Relaxed point defects in AgCuMgSnTe4 (I-4)

Each is one defect in a periodic cell, named by the atoms that it adds and removes. Nearby atoms may have rearranged, and its site needn't be the most stable one. Unless it was free, the lattice is the bulk crystal's, which may come from another functional.

One Sn vacancy (Ag6Cu6Mg6Sn5Te24, charge -4), relaxed in r2SCAN+rVV10:
47
Lattice="3.1665 -9.4996 -6.2254 3.1665 9.4996 -6.2254 9.4996 -3.1665 6.2254" pbc="T T T"
Ag 6.332 0.006 -12.404
Mg 6.472 -3.258 -9.486
Sn 9.51 -0.036 -9.315
Mg 6.327 3.16 -9.186
Te 4.853 -4.839 -7.693
Te 7.825 -1.521 -7.671
Te 4.822 1.485 -7.514
Ag 9.653 -3.253 -6.405
Cu 6.346 -6.45 -6.293
Ag 3.186 -3.169 -6.236
Cu 12.656 0.003 -6.224
Cu 6.467 0.021 -6.13
Ag 9.412 3.021 -6.085
Ag 3.225 3.363 -6.11
Cu 6.177 6.368 -6.147
Te 7.815 -4.82 -4.888
Te 14.159 -4.874 -4.768
Te 4.859 -1.51 -4.767
Te 11.152 -1.529 -4.788
Te 4.818 -7.803 -4.698
Te 7.657 1.614 -4.578
Te 5.031 4.716 -4.616
Mg 9.398 0.074 -3.264
Mg 9.505 -6.33 -3.238
Sn 6.337 -3.223 -3.098
Sn 12.733 -3.129 -3.106
Mg 3.266 0.137 -3.062
Sn 12.662 3.181 -3.079
Mg 9.38 6.191 -2.995
Te 7.852 4.442 -1.663
Te 4.751 1.82 -1.609
Te 10.976 -11.021 -1.459
Te 8.021 -7.954 -1.47
Te 10.987 -4.667 -1.493
Te 1.691 -1.59 -1.49
Te 7.981 -1.643 -1.455
Te 10.973 1.657 -1.476
Te 4.654 -4.618 -1.322
Ag 6.178 0.079 -0.097
Cu 9.454 3.268 -0.112
Cu 9.475 -3.158 -0.02
Te 8.024 1.651 1.34
Te 7.999 -4.678 1.439
Te 10.998 -1.641 1.409
Te 11.021 -8.026 1.484
Te 4.676 -1.677 1.457
Sn 9.484 0.011 3.094

One Sn vacancy (Ag6Cu6Mg6Sn5Te24, charge -2), relaxed in r2SCAN+rVV10:
47
Lattice="3.1665 -9.4996 -6.2254 3.1665 9.4996 -6.2254 9.4996 -3.1665 6.2254" pbc="T T T"
Ag 6.34 -0.013 -12.405
Mg 6.49 -3.27 -9.391
Sn 9.51 -0.011 -9.307
Mg 6.327 3.167 -9.236
Te 4.867 -4.881 -7.673
Te 7.885 -1.524 -7.611
Te 4.804 1.471 -7.583
Ag 9.726 -3.288 -6.373
Cu 6.4 -6.491 -6.306
Ag 3.183 -3.195 -6.243
Cu 6.425 0.023 -6.159
Cu 12.65 -0.017 -6.21
Ag 9.412 3.047 -6.122
Ag 3.207 3.303 -6.131
Cu 6.236 6.309 -6.141
Te 7.831 -4.819 -4.899
Te 4.834 -1.507 -4.784
Te 11.123 -1.5 -4.757
Te 4.837 -7.813 -4.726
Te 14.185 -4.876 -4.74
Te 5.006 4.693 -4.664
Te 7.634 1.63 -4.645
Mg 9.489 -6.33 -3.213
Mg 9.361 0.119 -3.185
Sn 6.348 -3.196 -3.142
Sn 12.681 -3.155 -3.108
Mg 3.262 0.111 -3.028
Mg 9.403 6.245 -3.004
Te 4.808 1.9 -1.73
Te 7.897 4.432 -1.697
Te 10.971 -4.67 -1.464
Te 10.995 -11.015 -1.429
Te 8.016 -7.966 -1.435
Te 4.691 -4.619 -1.385
Te 1.699 -1.638 -1.438
Te 7.939 -1.627 -1.44
Te 10.971 1.697 -1.428
Ag 6.113 0.12 -0.137
Cu 9.45 3.284 -0.054
Cu 9.456 -3.143 -0.019
Te 7.987 -4.668 1.439
Te 10.988 -1.658 1.427
Te 4.666 -1.648 1.449
Te 7.998 1.64 1.351
Te 10.996 -8.009 1.48
Sn 9.494 -6.3 3.138
Sn 9.475 0.004 3.095

One Sn vacancy (Ag6Cu6Mg6Sn5Te24, charge -3, atomic moments summing to 0.7 μB), relaxed in r2SCAN+rVV10:
47
Lattice="3.1665 -9.4996 -6.2254 3.1665 9.4996 -6.2254 9.4996 -3.1665 6.2254" pbc="T T T"
Ag 6.338 -0.004 -12.398
Mg 6.482 -3.269 -9.417
Sn 9.507 -0.023 -9.308
Mg 6.327 3.164 -9.219
Te 4.851 -4.86 -7.68
Te 7.863 -1.527 -7.629
Te 4.808 1.474 -7.561
Ag 9.7 -3.277 -6.377
Cu 6.375 -6.479 -6.313
Ag 3.178 -3.179 -6.243
Cu 6.434 0.019 -6.15
Cu 12.652 -0.012 -6.213
Ag 9.421 3.044 -6.117
Ag 3.219 3.312 -6.114
Cu 6.223 6.332 -6.141
Te 7.816 -4.823 -4.901
Te 4.837 -1.504 -4.774
Te 11.129 -1.506 -4.762
Te 4.833 -7.807 -4.715
Te 14.18 -4.879 -4.746
Te 7.651 1.622 -4.632
Te 5.015 4.707 -4.642
Mg 9.493 -6.33 -3.231
Mg 9.371 0.106 -3.205
Sn 6.345 -3.205 -3.13
Sn 12.699 -3.148 -3.113
Sn 12.657 3.191 -3.082
Mg 3.258 0.122 -3.032
Mg 9.398 6.23 -2.998
Te 4.788 1.869 -1.688
Te 7.887 4.444 -1.683
Te 8.023 -7.963 -1.455
Te 10.974 -4.668 -1.482
Te 1.692 -1.623 -1.456
Te 10.991 -11.016 -1.441
Te 4.677 -4.618 -1.365
Te 7.954 -1.636 -1.446
Te 10.98 1.673 -1.442
Ag 6.138 0.106 -0.128
Cu 9.46 3.275 -0.078
Cu 9.464 -3.15 -0.021
Te 8.007 1.646 1.341
Te 7.991 -4.67 1.44
Te 10.988 -1.655 1.426
Te 11.005 -8.013 1.483
Te 4.673 -1.655 1.455
Sn 9.476 0.013 3.093

One interstitial Te atom (Ag6Cu6Mg6Sn6Te25, charge -2), relaxed in r2SCAN+rVV10:
49
Lattice="3.1665 -9.4996 -6.2254 3.1665 9.4996 -6.2254 9.4996 -3.1665 6.2254" pbc="T T T"
Ag 6.502 -0.104 -12.242
Sn 9.428 -0.046 -9.276
Mg 6.294 -3.249 -9.148
Te 4.904 1.409 -7.743
Te 4.84 -4.955 -7.571
Te 7.827 -1.57 -7.558
Ag 3.247 3.061 -6.31
Cu 6.485 -6.288 -6.151
Ag 3.187 -3.287 -6.177
Ag 9.532 -3.31 -6.215
Cu 6.31 -0.054 -6.165
Cu 6.246 6.295 -6.241
Ag 9.355 3.203 -6.146
Cu 12.418 -0.183 -5.98
Te 4.817 -1.581 -4.759
Te 4.755 4.83 -4.773
Te 4.921 -7.785 -4.748
Te 14.185 -4.884 -4.698
Te 7.757 1.477 -4.69
Te 8.095 -5.074 -4.627
Te 10.932 -1.599 -4.505
Te 10.899 -9.514 -3.163
Mg 3.12 -6.345 -3.183
Sn 6.365 -3.339 -3.217
Mg 3.131 -0.064 -3.193
Sn 12.605 3.175 -3.155
Sn 6.329 3.258 -3.08
Sn 12.611 -3.271 -3.045
Mg 9.648 -6.805 -2.922
Mg 9.332 0.007 -2.893
Te 8.122 4.975 -1.745
Te 4.506 1.735 -1.631
Te 4.581 -4.689 -1.476
Te 1.627 -1.694 -1.49
Te 10.992 -4.847 -1.428
Te 7.857 -1.789 -1.377
Te 11.008 1.703 -1.409
Te 7.823 -8.115 -1.228
Te 10.772 -11.34 -0.962
Ag 6.227 0.088 -0.252
Cu 9.556 3.477 -0.248
Cu 9.502 -3.265 -0.101
Te 7.573 2.264 0.826
Te 11.094 -1.863 1.302
Te 4.505 -1.542 1.279
Te 10.866 -8.055 1.414
Te 7.966 -4.645 1.404
Sn 10.293 0.814 2.1
Mg 6.471 -2.754 2.871

One interstitial Sn atom (Ag6Cu6Mg6Sn7Te24, charge +1, atomic moments summing to 0.6 μB), relaxed in r2SCAN+rVV10:
49
Lattice="3.1665 -9.4996 -6.2254 3.1665 9.4996 -6.2254 9.4996 -3.1665 6.2254" pbc="T T T"
Mg 6.426 -3.014 -9.15
Te 4.944 1.435 -7.73
Te 4.772 -4.782 -7.628
Te 7.961 -1.431 -7.554
Ag 3.305 3.105 -6.399
Ag 3.211 -9.483 -6.217
Cu 6.286 -6.26 -6.225
Cu 6.366 -0.009 -6.172
Cu 12.564 0.008 -6.164
Ag 9.539 -3.231 -6.149
Ag 3.158 -3.131 -6.146
Te 4.851 -7.811 -4.79
Te 7.777 -4.801 -4.758
Te 4.824 -1.456 -4.761
Te 7.829 1.554 -4.793
Te 14.168 -4.77 -4.731
Te 11.092 -1.479 -4.712
Te 4.861 4.864 -4.728
Mg 9.431 6.311 -3.156
Sn 6.36 -9.443 -3.1
Mg 3.187 -6.295 -3.149
Mg 9.435 -6.216 -3.068
Sn 6.285 -3.144 -3.1
Sn 12.599 -3.124 -3.065
Mg 3.194 0.046 -3.111
Mg 9.355 -0.047 -3.108
Sn 6.332 3.128 -3.066
Te 11.024 1.686 -1.608
Te 8.012 -7.958 -1.418
Te 4.638 -4.654 -1.424
Te 11.002 -4.647 -1.401
Te 7.919 -1.658 -1.393
Te 1.684 -1.626 -1.438
Te 4.609 1.727 -1.414
Te 7.999 4.662 -1.443
Te 10.758 -11.186 -1.241
Ag 6.347 -6.286 -0.006
Cu 3.148 -3.141 -0.023
Cu 9.493 -3.127 -0.042
Ag 6.27 0.043 -0.012
Cu 9.486 3.148 -0.012
Te 10.974 -8.008 1.412
Te 8.014 -4.615 1.415
Te 11.015 -1.702 1.419
Te 4.62 -1.64 1.436
Sn 11.104 1.531 1.472
Te 7.84 1.76 1.467
Sn 9.585 -6.235 3.031
Sn 9.239 -0.157 3.283

Te in place of one Ag atom (Ag5Cu6Mg6Sn6Te25, charge +3), relaxed in r2SCAN+rVV10:
48
Lattice="3.1665 -9.4996 -6.2254 3.1665 9.4996 -6.2254 9.4996 -3.1665 6.2254" pbc="T T T"
Mg 6.419 -3.226 -9.333
Sn 9.552 -0.079 -9.286
Mg 6.242 3.202 -9.32
Te 4.806 -4.78 -7.656
Te 7.8 -1.478 -7.665
Te 4.834 1.479 -7.663
Cu 6.386 -6.263 -6.345
Ag 9.432 -3.204 -6.258
Cu 6.313 -0.002 -6.224
Ag 3.173 3.108 -6.186
Cu 12.496 0.084 -6.098
Ag 9.49 3.193 -6.143
Cu 6.473 6.236 -6.109
Te 4.987 -7.692 -4.764
Te 14.014 -4.992 -4.767
Te 7.801 -4.856 -4.765
Te 4.848 -1.523 -4.801
Te 11.081 -1.547 -4.791
Te 7.822 1.477 -4.806
Te 4.858 4.778 -4.797
Mg 3.239 0.055 -3.168
Mg 9.512 -6.308 -3.099
Sn 6.334 -3.152 -3.108
Sn 12.611 -3.109 -3.079
Mg 9.451 -0.01 -3.106
Sn 6.362 3.134 -3.139
Sn 12.609 3.121 -3.12
Mg 9.467 6.282 -3.137
Te 10.789 -10.75 -1.486
Te 4.685 -4.7 -1.466
Te 1.892 -1.867 -1.464
Te 4.705 1.673 -1.454
Te 7.957 4.668 -1.457
Te 7.959 -7.955 -1.439
Te 11.014 -4.658 -1.425
Te 7.985 -1.688 -1.422
Te 11.021 1.602 -1.429
Te 0.028 -0.001 -0.055
Cu 9.443 3.099 -0.131
Ag 12.65 -6.312 0.029
Cu 9.491 -3.179 -0.031
Ag 6.397 0.049 -0.023
Te 10.969 -7.977 1.426
Te 10.964 -1.702 1.438
Te 4.729 -1.619 1.416
Te 8.036 -4.652 1.452
Te 8.027 1.702 1.453
Sn 9.568 0.042 3.076

Te in place of one Ag atom (Ag5Cu6Mg6Sn6Te25, charge +1), loosely relaxed in r2SCAN+rVV10:
48
Lattice="3.1665 -9.4996 -6.2254 3.1665 9.4996 -6.2254 9.4996 -3.1665 6.2254" pbc="T T T"
Mg 6.431 -3.243 -9.37
Mg 6.258 3.091 -9.318
Te 4.838 -4.808 -7.673
Te 7.83 -1.484 -7.714
Te 4.797 1.451 -7.616
Cu 6.465 -6.25 -6.369
Ag 9.514 -3.149 -6.297
Cu 6.338 -0.026 -6.233
Cu 12.521 0.14 -6.182
Ag 3.172 3.172 -6.166
Ag 9.417 3.26 -6.183
Te 15.392 -2.509 -5.576
Te 7.914 -4.835 -4.811
Te 4.891 -1.569 -4.808
Te 11.172 -1.53 -4.818
Te 7.845 1.461 -4.816
Te 4.921 4.82 -4.842
Te 14.027 -4.982 -4.739
Te 5.174 -7.59 -4.582
Sn 6.331 3.096 -3.166
Mg 9.497 6.184 -3.168
Sn 6.468 -9.599 -3.084
Mg 9.536 -6.371 -3.126
Sn 6.356 -3.232 -3.122
Sn 12.607 -3.17 -3.062
Mg 3.16 -0.165 -3.113
Mg 9.486 -0.056 -3.139
Te 10.757 -10.771 -1.603
Te 4.62 -4.654 -1.476
Te 7.985 -1.699 -1.451
Te 4.662 1.61 -1.511
Te 11.033 1.596 -1.498
Te 7.96 4.607 -1.471
Te 7.922 -7.902 -1.417
Te 10.963 -4.687 -1.42
Te 1.552 -1.647 -1.395
Cu 3.169 -3.098 -0.093
Cu 9.481 3.066 -0.132
Ag 12.644 -6.331 0.015
Cu 9.477 -3.168 -0.008
Ag 6.36 0.027 -0.026
Te 11.018 -8.041 1.431
Te 8.064 -4.729 1.442
Te 4.73 -1.71 1.388
Te 11.042 -1.75 1.418
Te 8.069 1.627 1.442
Sn 9.57 -6.379 3.122
Sn 9.622 -0.039 3.061

Te in place of one Cu atom (Ag6Cu5Mg6Sn6Te25, charge +1), loosely relaxed in r2SCAN+rVV10:
48
Lattice="3.1665 -9.4996 -6.2254 3.1665 9.4996 -6.2254 9.4996 -3.1665 6.2254" pbc="T T T"
Mg 6.468 -3.094 -9.37
Te 4.522 1.829 -7.92
Te 7.77 -1.197 -7.809
Te 4.95 -4.819 -7.745
Ag 9.305 -2.952 -6.409
Cu 6.408 -6.279 -6.253
Te 5.488 0.282 -5.537
Te 5.001 -7.886 -4.876
Te 7.94 -4.813 -4.853
Te 11.139 -1.541 -4.881
Te 14.196 -4.831 -4.81
Te 4.867 4.8 -4.833
Te 7.933 1.558 -4.666
Te 4.402 -2.103 -4.295
Sn 6.485 -9.59 -3.231
Mg 3.362 -6.401 -3.227
Mg 9.58 -6.357 -3.177
Sn 12.612 -3.223 -3.218
Mg 9.592 -0.137 -3.069
Sn 6.495 -3.401 -2.966
Mg 3.16 0.058 -2.989
Sn 6.365 3.269 -3.048
Te 11.043 -10.972 -1.479
Te 8.081 -8.039 -1.536
Te 10.877 1.79 -1.507
Te 4.673 -4.786 -1.362
Te 11.005 -4.659 -1.448
Te 8.043 -1.713 -1.393
Te 4.759 1.701 -1.415
Te 7.952 4.835 -1.406
Te 1.609 -1.668 -1.348
Ag 12.572 -6.516 -0.211
Ag 6.453 -6.41 -0.081
Ag 12.646 -12.596 0.034
Cu 9.495 -9.537 -0.042
Cu 3.173 -3.181 -0.032
Ag 6.394 0.01 -0.004
Cu 9.433 3.312 -0.021
Cu 9.519 -3.211 0.061
Ag 12.436 0.19 0.065
Te 4.789 -1.758 1.344
Te 11.015 -8.122 1.435
Te 8.085 1.664 1.394
Te 8.064 -4.778 1.451
Te 11.021 -1.695 1.469
Sn 9.594 -6.397 3.128
Mg 6.43 -3.195 3.085
Sn 9.554 0.02 3.097

Te in place of one Mg atom (Ag6Cu6Mg5Sn6Te25, charge +2), relaxed in r2SCAN+rVV10:
48
Lattice="3.1665 -9.4996 -6.2254 3.1665 9.4996 -6.2254 9.4996 -3.1665 6.2254" pbc="T T T"
Mg 6.325 -3.168 -9.353
Sn 9.55 -0.076 -9.285
Te 6.312 3.104 -9.35
Te 4.85 -4.851 -7.679
Te 7.829 -1.521 -7.657
Te 4.714 1.379 -7.461
Cu 6.373 -6.329 -6.273
Ag 3.231 -3.109 -6.338
Ag 9.515 -3.172 -6.216
Cu 6.373 -0.046 -6.183
Cu 6.28 6.349 -6.178
Ag 9.513 3.158 -6.146
Te 4.983 -7.982 -4.941
Te 7.827 -4.841 -4.794
Te 14.169 -4.84 -4.807
Te 4.818 -1.5 -4.776
Te 11.186 -1.493 -4.792
Te 7.808 1.505 -4.764
Te 4.828 4.811 -4.766
Sn 12.651 -3.204 -3.16
Mg 9.512 -6.337 -3.132
Sn 6.366 -3.149 -3.15
Mg 3.163 0.032 -3.119
Mg 9.493 -0.014 -3.124
Sn 6.339 3.179 -3.085
Sn 12.62 3.179 -3.087
Mg 9.499 6.333 -3.101
Te 1.679 -1.683 -1.47
Te 11.011 -10.975 -1.442
Te 7.975 -7.969 -1.436
Te 10.981 -4.635 -1.446
Te 7.979 -1.676 -1.429
Te 4.697 1.646 -1.432
Te 10.981 1.661 -1.438
Te 8.003 4.669 -1.429
Te 4.711 -4.593 -1.301
Cu 9.472 -9.481 -0.038
Cu 9.476 -3.155 -0.018
Ag 6.375 0.009 0.031
Cu 9.496 3.17 -0.012
Ag 12.602 0.034 0.067
Te 10.919 -7.845 1.253
Te 8.016 -4.65 1.434
Te 4.684 -1.671 1.413
Te 10.962 -1.681 1.442
Te 8.027 1.675 1.442
Sn 9.502 0.009 3.105
Ag 9.486 -3.202 6.166

Te in place of one Mg atom (Ag6Cu6Mg5Sn6Te25, charge +1, atomic moments summing to 0.6 μB), loosely relaxed in r2SCAN+rVV10:
48
Lattice="3.1665 -9.4996 -6.2254 3.1665 9.4996 -6.2254 9.4996 -3.1665 6.2254" pbc="T T T"
Te 5.951 2.753 -9.601
Mg 6.346 -3.198 -9.364
Sn 9.595 -0.097 -9.315
Te 4.863 -4.843 -7.654
Te 7.843 -1.521 -7.687
Te 4.644 1.324 -7.45
Ag 3.259 -3.103 -6.274
Cu 6.4 -6.306 -6.235
Ag 9.518 -3.154 -6.212
Cu 6.404 -0.043 -6.199
Te 5.052 -8.018 -4.926
Te 14.154 -4.855 -4.779
Te 7.844 -4.807 -4.76
Te 4.867 -1.48 -4.75
Te 11.218 -1.512 -4.778
Te 7.848 1.539 -4.822
Te 4.885 4.835 -4.798
Mg 9.526 0.03 -3.174
Mg 9.468 -6.375 -3.115
Sn 12.584 -3.28 -3.106
Sn 6.384 -3.129 -3.083
Mg 3.183 0.035 -3.103
Sn 6.359 3.166 -3.113
Mg 9.506 6.348 -3.05
Te 4.678 -4.61 -1.463
Te 8.059 -1.612 -1.451
Te 10.996 1.693 -1.461
Te 11.017 -10.957 -1.392
Te 7.96 -8 -1.41
Te 10.924 -4.71 -1.396
Te 1.676 -1.643 -1.438
Te 4.711 1.672 -1.427
Te 7.996 4.66 -1.421
Cu 9.481 -9.46 0.002
Ag 6.322 -6.25 -0.025
Cu 3.19 -3.151 -0.031
Cu 9.48 -3.134 0.004
Ag 6.386 0.002 0.017
Cu 9.494 3.158 -0.005
Ag 12.637 6.303 0.001
Ag 12.604 0.083 0.081
Te 10.873 -7.785 1.318
Te 7.961 -4.6 1.432
Te 4.731 -1.713 1.408
Te 10.98 -1.662 1.461
Te 8.023 1.671 1.464
Sn 9.444 -6.222 3.143
Sn 9.505 0.009 3.135

Ag in place of one Te atom (Ag7Cu6Mg6Sn6Te23, charge +1), relaxed in r2SCAN+rVV10:
48
Lattice="3.1665 -9.4996 -6.2254 3.1665 9.4996 -6.2254 9.4996 -3.1665 6.2254" pbc="T T T"
Ag 6.339 -0.021 -12.419
Mg 6.448 -3.207 -9.333
Mg 6.303 3.164 -9.312
Te 4.789 -4.758 -7.681
Te 7.936 -1.502 -7.624
Te 4.776 1.528 -7.625
Cu 6.107 -0.275 -6.448
Cu 6.221 -6.247 -6.207
Ag 9.581 -3.223 -6.191
Ag 3.158 3.232 -6.134
Cu 6.306 6.322 -6.126
Te 4.797 -7.8 -4.768
Te 14.201 -4.877 -4.754
Te 7.823 -4.839 -4.832
Te 11.224 -1.513 -4.794
Te 4.778 -1.501 -4.698
Te 4.964 4.705 -4.706
Ag 6.884 0.206 -3.762
Mg 9.522 -6.35 -3.168
Sn 6.567 2.854 -3.246
Sn 6.328 -9.437 -3.119
Sn 6.321 -3.275 -3.105
Sn 12.705 -3.203 -3.107
Mg 9.675 -0.023 -3.063
Mg 3.096 0.087 -3.006
Mg 9.417 6.357 -3.032
Te 10.887 -4.555 -1.48
Te 7.903 -1.564 -1.503
Te 7.957 4.576 -1.48
Te 11.027 -11.007 -1.412
Te 8.096 -8.057 -1.444
Te 4.612 -4.664 -1.371
Te 1.685 -1.686 -1.38
Te 11.043 1.723 -1.437
Te 4.594 1.817 -1.449
Ag 6.703 -6.052 -0.385
Ag 12.547 -6.259 -0.14
Cu 9.431 -3.052 0.016
Ag 6.196 0.094 -0.026
Cu 9.505 3.19 -0.008
Cu 9.595 -9.51 0.067
Te 8.008 1.65 1.386
Te 11.029 -7.925 1.459
Te 7.977 -4.571 1.495
Te 4.639 -1.635 1.473
Te 10.97 -1.624 1.461
Sn 9.526 -6.266 3.115
Sn 9.464 0.031 3.126

Ag in place of one Te atom (Ag7Cu6Mg6Sn6Te23, charge -3), relaxed in r2SCAN+rVV10:
48
Lattice="3.1665 -9.4996 -6.2254 3.1665 9.4996 -6.2254 9.4996 -3.1665 6.2254" pbc="T T T"
Mg 6.205 -3.098 -9.356
Mg 6.451 3.227 -9.14
Te 7.931 -1.636 -7.7
Te 4.734 -4.802 -7.636
Te 5.213 1.788 -7.178
Cu 6.17 -0.421 -6.48
Cu 12.697 -0.051 -6.229
Ag 3.198 9.327 -6.162
Cu 6.154 -6.317 -6.149
Ag 9.578 -3.296 -6.144
Ag 3.136 3.35 -6.116
Cu 6.415 6.209 -6.139
Ag 9.785 2.768 -5.776
Ag 7.409 1.682 -5.414
Te 14.03 -4.867 -4.783
Te 7.724 -4.81 -4.778
Te 11.064 -1.432 -4.838
Te 4.752 -7.878 -4.674
Te 4.802 -1.537 -4.7
Te 4.798 4.941 -4.603
Mg 9.426 0.618 -3.862
Mg 9.547 -6.277 -3.257
Sn 6.308 2.881 -3.234
Sn 6.398 -9.494 -3.07
Mg 3.155 0.059 -3.09
Sn 12.763 -2.917 -2.975
Mg 9.48 6.248 -3.045
Sn 6.356 -3.157 -2.934
Te 8.152 -1.387 -1.729
Te 10.969 1.615 -1.604
Te 8.17 -7.972 -1.523
Te 10.901 -4.645 -1.511
Te 7.931 4.558 -1.514
Te 11.057 -11.08 -1.398
Te 1.807 -1.734 -1.409
Te 4.499 1.675 -1.319
Te 4.901 -4.856 -1.132
Cu 9.439 -3.007 -0.161
Ag 6.33 -0.056 -0.136
Cu 9.509 3.099 -0.118
Ag 12.521 -6.276 0.015
Te 8.075 -4.598 1.447
Te 10.996 -1.649 1.399
Te 8.012 1.614 1.36
Te 11.031 -8.071 1.542
Te 4.723 -1.682 1.465
Sn 9.553 -6.298 3.147
Sn 9.47 -0.021 3.106

Ag in place of one Te atom (Ag7Cu6Mg6Sn6Te23, charge -2, atomic moments summing to 0.6 μB), relaxed in r2SCAN+rVV10:
48
Lattice="3.1665 -9.4996 -6.2254 3.1665 9.4996 -6.2254 9.4996 -3.1665 6.2254" pbc="T T T"
Mg 6.204 -3.136 -9.384
Te 7.91 -1.647 -7.736
Te 4.747 -4.803 -7.64
Te 5.222 1.754 -7.284
Cu 6.183 -0.416 -6.476
Cu 6.209 -6.317 -6.195
Cu 12.707 -0.073 -6.224
Ag 3.197 9.326 -6.157
Ag 9.53 -3.257 -6.133
Ag 3.159 3.264 -6.136
Cu 6.409 6.203 -6.141
Ag 9.724 2.832 -5.866
Ag 7.357 1.663 -5.383
Te 7.734 -4.82 -4.772
Te 14.024 -4.838 -4.759
Te 11.04 -1.407 -4.835
Te 4.803 -7.881 -4.734
Te 4.813 -1.523 -4.699
Te 4.828 4.881 -4.627
Mg 9.384 0.581 -3.761
Mg 9.514 -6.291 -3.201
Sn 6.419 2.965 -3.184
Sn 6.381 -9.513 -3.096
Mg 3.152 0.057 -3.083
Mg 3.315 -6.265 -2.992
Sn 6.381 -3.134 -2.962
Sn 12.715 -2.919 -2.964
Mg 9.483 6.288 -3.032
Te 8.162 -1.401 -1.7
Te 10.967 1.617 -1.571
Te 8.12 -8.02 -1.485
Te 10.901 -4.655 -1.483
Te 11.071 -11.07 -1.388
Te 1.797 -1.736 -1.402
Te 4.58 1.705 -1.387
Te 7.957 4.619 -1.441
Te 4.883 -4.806 -1.2
Cu 9.425 -3.037 -0.131
Ag 6.332 -0.054 -0.134
Cu 9.508 3.101 -0.078
Ag 12.549 -6.276 0.024
Te 10.972 -1.663 1.416
Te 7.984 1.624 1.387
Te 11.022 -8.06 1.523
Te 8.041 -4.622 1.478
Te 4.72 -1.683 1.452
Sn 9.466 -0.006 3.11
Sn 9.556 -6.31 3.157

Ag in place of one Mg atom (Ag7Cu6Mg5Sn6Te24, charge -1), relaxed in r2SCAN+rVV10:
48
Lattice="3.1665 -9.4996 -6.2254 3.1665 9.4996 -6.2254 9.4996 -3.1665 6.2254" pbc="T T T"
Mg 6.334 -3.16 -9.348
Ag 6.334 3.148 -9.333
Te 4.83 -4.824 -7.659
Te 7.844 -1.481 -7.687
Te 4.844 1.502 -7.667
Ag 3.191 -9.497 -6.213
Cu 6.317 -6.343 -6.223
Ag 9.493 -3.154 -6.211
Cu 6.312 -0.003 -6.242
Cu 6.334 6.314 -6.239
Te 4.832 -7.826 -4.783
Te 7.807 -4.824 -4.78
Te 14.15 -4.828 -4.784
Te 4.855 -1.509 -4.771
Te 11.197 -1.513 -4.779
Te 7.831 1.499 -4.813
Te 4.835 4.818 -4.786
Sn 6.333 -9.477 -3.154
Mg 9.484 -6.335 -3.124
Sn 6.308 -3.189 -3.066
Sn 12.688 -3.159 -3.072
Mg 3.169 -0.014 -3.114
Mg 9.512 0.004 -3.139
Sn 6.341 3.148 -3.123
Te 8.011 -1.655 -1.454
Te 11.005 1.679 -1.46
Te 10.995 -10.996 -1.429
Te 7.995 -8.004 -1.445
Te 4.641 -4.679 -1.445
Te 10.987 -4.672 -1.448
Te 1.659 -1.681 -1.445
Te 4.666 1.675 -1.437
Te 7.986 4.661 -1.439
Cu 9.501 -9.474 -0.001
Ag 6.339 -6.298 -0.013
Ag 12.647 -6.329 0.027
Cu 9.492 -3.164 -0.007
Ag 6.33 -0.013 0.011
Ag 12.67 -0.02 -0.019
Cu 9.496 3.165 -0.01
Te 11.013 -8.024 1.443
Te 4.658 -1.692 1.439
Te 10.991 -1.667 1.443
Te 8.013 1.656 1.448
Te 8.013 -4.667 1.453
Sn 9.536 -6.363 3.076
Mg 6.337 -3.172 3.113
Sn 9.505 -0.009 3.129

Ag in place of one Sn atom (Ag7Cu6Mg6Sn5Te24, charge -3), relaxed in r2SCAN+rVV10:
48
Lattice="3.1665 -9.4996 -6.2254 3.1665 9.4996 -6.2254 9.4996 -3.1665 6.2254" pbc="T T T"
Ag 6.336 0.002 -12.423
Mg 6.444 -3.242 -9.421
Sn 9.509 -0.038 -9.324
Mg 6.31 3.167 -9.228
Te 4.855 -4.833 -7.67
Te 7.846 -1.538 -7.675
Te 4.813 1.479 -7.571
Ag 9.592 -3.18 -6.255
Cu 6.306 -6.404 -6.229
Ag 3.175 -3.165 -6.235
Cu 6.399 -0.02 -6.216
Ag 9.481 3.096 -6.205
Ag 3.164 3.271 -6.211
Cu 6.224 6.376 -6.232
Te 7.808 -4.826 -4.851
Te 4.849 -1.499 -4.786
Te 7.802 1.504 -4.772
Te 4.882 4.802 -4.775
Te 4.8 -7.821 -4.695
Te 14.198 -4.856 -4.735
Te 11.179 -1.479 -4.748
Mg 9.517 -6.333 -3.221
Mg 9.42 0.059 -3.197
Sn 6.333 -3.191 -3.111
Sn 12.712 -3.146 -3.115
Mg 3.228 0.1 -3.109
Ag 6.33 3.135 -3.087
Sn 12.645 3.178 -3.097
Mg 9.433 6.239 -3.04
Te 10.992 -11.015 -1.454
Te 8.046 -7.985 -1.493
Te 10.988 -4.666 -1.487
Te 7.988 -1.652 -1.451
Te 1.669 -1.596 -1.513
Te 10.952 1.682 -1.475
Te 7.987 4.619 -1.455
Te 4.659 -4.623 -1.375
Te 4.648 1.672 -1.449
Cu 9.506 -9.497 -0.003
Cu 9.484 -3.164 -0.024
Ag 6.254 0.008 -0.004
Cu 9.511 3.226 -0.005
Te 7.997 -4.67 1.423
Te 10.988 -1.646 1.407
Te 8.042 1.638 1.38
Te 11.01 -8.005 1.469
Te 4.651 -1.711 1.458
Sn 9.508 0.003 3.118
